Relaxed surfaces of AgRb2TaO4 (P4/mmm)

Miller indices refer to the conventional cell with roughly a = 4.1 Å, c = 8.1 Å. A slab's termination, or an adsorbate's site, needn't be the most stable one. Unless it was free, the lattice is the bulk crystal's, which may come from another functional.

A (100) slab (6 Ag, 24 O, 12 Rb and 6 Ta atoms), relaxed in r2SCAN:
48
Lattice="7.97 0 0 0 8.1405 0 0 0 28.1108" pbc="T T F"
Rb 2.075 2.167 7.719
Rb 5.895 5.974 7.719
O 3.985 4.07 7.866
Ag 0 0 9.585
O 2.083 0.063 9.601
O 5.887 8.077 9.601
Ta 3.985 4.07 9.675
O 4.006 1.992 9.849
Ag 0 4.07 9.815
O 3.964 6.148 9.849
O 2.024 3.98 9.887
O 5.947 4.16 9.887
Ta 3.985 0 10.086
O 3.985 0 11.921
Rb 6.042 2.07 11.894
Rb 1.928 6.07 11.894
Rb 1.936 2.05 11.951
O 3.985 4.07 12.043
Rb 6.034 6.09 11.951
Ta 3.985 4.07 13.905
Ag 0 0 14.016
O 5.946 0.003 14.014
O 2.024 8.137 14.014
O 3.985 2.035 14.055
Ag 0 4.07 14.095
O 2.024 4.067 14.097
O 5.946 4.074 14.097
O 3.985 6.105 14.055
Ta 3.985 0 14.206
O 3.985 0 16.068
Rb 1.928 2 16.217
Rb 6.034 2.02 16.16
O 3.985 4.07 16.19
Rb 1.936 6.12 16.16
Rb 6.042 6.14 16.217
Ta 3.985 4.07 18.025
O 5.947 0.09 18.224
O 2.024 8.051 18.224
Ag 0 0 18.295
O 3.964 2.078 18.262
O 4.006 6.063 18.262
Ta 3.985 0 18.436
O 5.887 4.007 18.51
Ag 0 4.07 18.526
O 2.083 4.134 18.51
O 3.985 0 20.245
Rb 5.895 1.904 20.392
Rb 2.075 6.237 20.392

A (100) slab (3 Ag, 12 O, 6 Rb and 3 Ta atoms), relaxed in r2SCAN with the first 8 atoms held:
24
Lattice="4.0703 0 0 0 7.97 0 0 0 26.0756" pbc="T T F"
Ag 0 0 12.02
O 0 2.02 12.02
Ta 0 3.985 12.02
O 2.035 3.985 12.02
O 0 5.95 12.02
Rb 2.035 1.942 14.055
O 0 3.985 14.055
Rb 2.035 6.028 14.055
Ag 0 0 7.517
O 0 2.098 7.733
O 0 5.872 7.733
O 2.035 3.985 8.005
Ta 0 3.985 8.085
Rb 2.035 1.828 9.806
Rb 2.035 6.142 9.806
O 0 3.985 9.979
Ta 0 3.985 16.138
O 2.035 3.985 16.087
Ag 0 0 16.176
O 0 1.998 16.167
O 0 5.972 16.167
O 0 3.985 18.06
Rb 2.035 2.135 18.19
Rb 2.035 5.835 18.19

A (110) slab (4 Ag, 16 O, 8 Rb and 4 Ta atoms), relaxed in r2SCAN:
32
Lattice="5.7562 0 0 0 7.97 0 0 0 27.4124" pbc="T T F"
O 4.207 3.985 8.122
Rb 5.729 1.958 9.056
Rb 5.729 6.012 9.056
Ag 2.774 0 9.357
O 2.74 2.045 9.414
O 2.74 5.925 9.414
Ta 3.085 3.985 9.543
O 1.288 3.985 10.696
O 4.272 3.985 10.966
Ag 0.052 0 12.121
O 0.038 2.019 12.217
O 0.038 5.951 12.217
Rb 2.946 1.876 12.309
Ta 0.171 3.985 12.252
Rb 2.946 6.094 12.309
O 1.533 3.985 13.619
O 4.411 3.985 13.793
Rb 0.068 1.876 15.103
Rb 0.068 6.094 15.103
O 2.916 2.019 15.195
Ta 3.049 3.985 15.16
O 2.916 5.951 15.195
Ag 2.93 0 15.291
O 1.394 3.985 16.447
O 4.166 3.985 16.716
Ta 0.207 3.985 17.87
O 5.618 2.045 17.998
O 5.618 5.925 17.998
Ag 5.653 0 18.056
Rb 2.851 1.958 18.356
Rb 2.851 6.012 18.356
O 1.329 3.985 19.29

A (210) slab (12 Ag, 48 O, 24 Rb and 12 Ta atoms), relaxed in r2SCAN:
96
Lattice="9.1014 0 0 0 15.94 0 0 0 26.8216" pbc="T T F"
O 4.78 11.955 7.549
Rb 0.773 9.873 7.721
Rb 0.773 14.037 7.721
O 3.659 2.285 8.4
O 3.659 5.685 8.4
Ag 3.479 0.143 8.55
Ag 3.479 7.827 8.55
O 8.14 11.955 8.672
O 3.346 9.91 8.751
O 3.346 14 8.751
Ta 3.581 11.955 8.888
O 7.992 3.985 9.079
Ta 3.343 3.985 9.162
Rb 6.263 10.004 9.258
Rb 6.263 13.906 9.258
O 1.636 11.955 9.371
Rb 6.306 1.977 9.634
Rb 6.306 5.993 9.634
O 1.689 3.985 9.936
Ta 8.954 11.955 10.309
O 9.047 9.973 10.435
O 9.047 13.937 10.435
O 4.535 11.955 10.493
Ag 9.01 0.024 10.584
O 4.452 3.985 10.626
Ag 9.01 7.946 10.584
Ta 8.827 3.985 10.669
O 8.985 2.021 10.846
O 8.985 5.949 10.846
O 7.264 11.955 11.383
Rb 2.681 9.854 11.472
Rb 2.681 14.056 11.472
O 7.167 3.985 11.732
Rb 2.578 1.906 11.764
Rb 2.578 6.064 11.764
Ag 5.46 0.01 12.332
Ag 5.46 7.96 12.332
O 5.467 9.983 12.262
O 5.467 13.927 12.262
O 1.006 11.955 12.396
Ta 5.553 11.955 12.41
O 5.368 2.03 12.502
O 5.368 5.94 12.502
O 0.875 3.985 12.742
Ta 5.437 3.985 12.749
Rb 8.238 9.916 13.252
O 3.691 11.955 13.309
Rb 8.238 13.994 13.252
O 3.59 3.985 13.512
Rb 8.144 1.946 13.57
Rb 8.144 6.024 13.57
Ta 1.844 11.955 14.072
O 6.406 11.955 14.08
O 1.913 10 14.32
O 1.913 13.91 14.32
Ta 1.729 3.985 14.412
O 6.275 3.985 14.425
Ag 1.821 7.98 14.49
Ag 1.821 15.93 14.49
O 1.814 2.013 14.56
O 1.814 5.957 14.56
Rb 4.703 9.876 15.058
O 0.114 11.955 15.089
Rb 4.703 14.034 15.058
Rb 4.6 1.884 15.35
Rb 4.6 6.086 15.35
O 0.017 3.985 15.438
O 7.397 9.991 15.975
O 7.397 13.919 15.975
Ag 7.372 7.994 16.237
O 2.829 11.955 16.196
Ta 7.555 11.955 16.152
Ag 7.372 15.916 16.237
O 2.746 3.985 16.328
O 7.336 2.003 16.387
O 7.336 5.967 16.387
Ta 7.428 3.985 16.513
O 5.592 11.955 16.886
Rb 0.975 9.947 17.188
Rb 0.975 13.963 17.188
O 5.645 3.985 17.451
Rb 1.018 2.034 17.563
Rb 1.018 5.936 17.563
Ta 3.938 11.955 17.66
O 8.39 11.955 17.742
Ta 3.7 3.985 17.934
O 3.935 1.94 18.071
O 8.242 3.985 18.15
O 3.935 6.03 18.071
Ag 3.802 8.113 18.272
Ag 3.802 15.797 18.272
O 3.622 10.255 18.422
O 3.622 13.655 18.422
Rb 6.509 1.903 19.1
Rb 6.509 6.067 19.1
O 2.501 3.985 19.272

A (211) slab (12 Ag, 48 O, 24 Rb and 12 Ta atoms), relaxed in r2SCAN with the first 36 atoms held:
96
Lattice="8.9492 0 0 -1.5443 16.6285 0 0 0 26.5475" pbc="T T F"
Ag 1.851 7.146 11.499
O 6.326 7.146 11.499
O 1.079 15.46 11.499
Ag 5.554 15.46 11.499
O 3.65 6.345 11.949
O 7.353 14.659 11.949
Rb 6.294 2.179 11.954
Rb 1.047 10.493 11.954
O 3.549 1.408 12.386
Ta 5.4 5.566 12.386
O 7.251 9.723 12.386
Ta 0.153 13.88 12.386
Rb 0.804 0.638 12.819
O 7.15 4.786 12.824
Rb 4.507 8.952 12.819
O 1.903 13.101 12.824
Ag 0 3.985 13.274
O 4.475 3.985 13.274
O -0.772 12.299 13.274
Ag 3.702 12.299 13.274
O 1.799 3.184 13.724
Rb 8.145 7.332 13.729
O 5.502 11.498 13.724
Rb 2.898 15.646 13.729
Ta 3.549 2.405 14.161
O 5.4 6.562 14.161
Ta 7.251 10.719 14.161
O 0.153 14.876 14.161
O 5.299 1.626 14.599
Rb 2.655 5.792 14.594
O 0.052 9.94 14.599
Rb 6.358 14.106 14.594
O 2.623 0.824 15.048
Ag 7.098 0.824 15.048
Ag 1.851 9.139 15.048
O 6.326 9.139 15.048
Rb 0.109 8.863 7.304
O -1.059 11.601 7.564
O 4.81 4.342 7.679
Rb 5.859 0.079 7.972
O 1.097 13.272 8.035
Ag 6.205 10.539 8.28
O 7.216 2.743 8.779
O 1.738 10.64 8.809
Rb -0.505 15.274 8.789
O 7.275 7.749 8.91
Ta 0.301 11.875 8.851
O 2.008 16.122 8.925
Rb 4.675 6.953 8.964
Ta 5.481 3.424 9.054
Ag 3.608 10.149 9.383
Ag 0.019 1.926 9.468
O 4.4 2.027 9.605
O -0.766 10.271 9.894
Rb 8.209 5.45 9.991
Rb 2.932 13.705 9.952
O 5.409 9.524 10.076
O 1.73 1.188 10.213
O 5.471 4.591 10.528
Ta 7.334 8.678 10.539
Ta 3.464 0.321 10.554
O 0.117 12.858 10.583
Rb 2.589 3.752 11.043
O 3.8 16.315 10.97
O 0.054 7.872 11.088
Rb 6.346 12.077 11.081
Rb 6.306 4.207 15.466
O 3.648 8.413 15.459
Rb 1.114 12.533 15.504
O 7.307 16.598 15.577
O 3.586 3.426 15.965
Ta 5.317 7.607 16.009
O 7.181 11.694 16.02
Ta 0.239 15.964 15.993
O 1.972 15.097 16.334
O 7.243 6.76 16.471
Rb 0.77 2.58 16.596
Rb 4.443 10.835 16.557
O 4.468 6.014 16.654
O -0.698 14.258 16.943
Ag 3.684 14.359 17.079
Ag 0.094 6.135 17.165
Ta 7.17 12.86 17.493
O 1.694 0.162 17.623
O 5.377 8.535 17.638
Rb 7.976 9.331 17.584
Ta 3.401 4.41 17.696
O 1.964 5.645 17.738
Rb 4.207 1.01 17.758
O 5.435 13.542 17.769
Ag 6.447 5.746 18.268
O 2.605 3.012 18.512
Rb 6.793 16.206 18.575
O -1.108 11.943 18.869
O 4.761 4.683 18.984
Rb 3.593 7.421 19.243
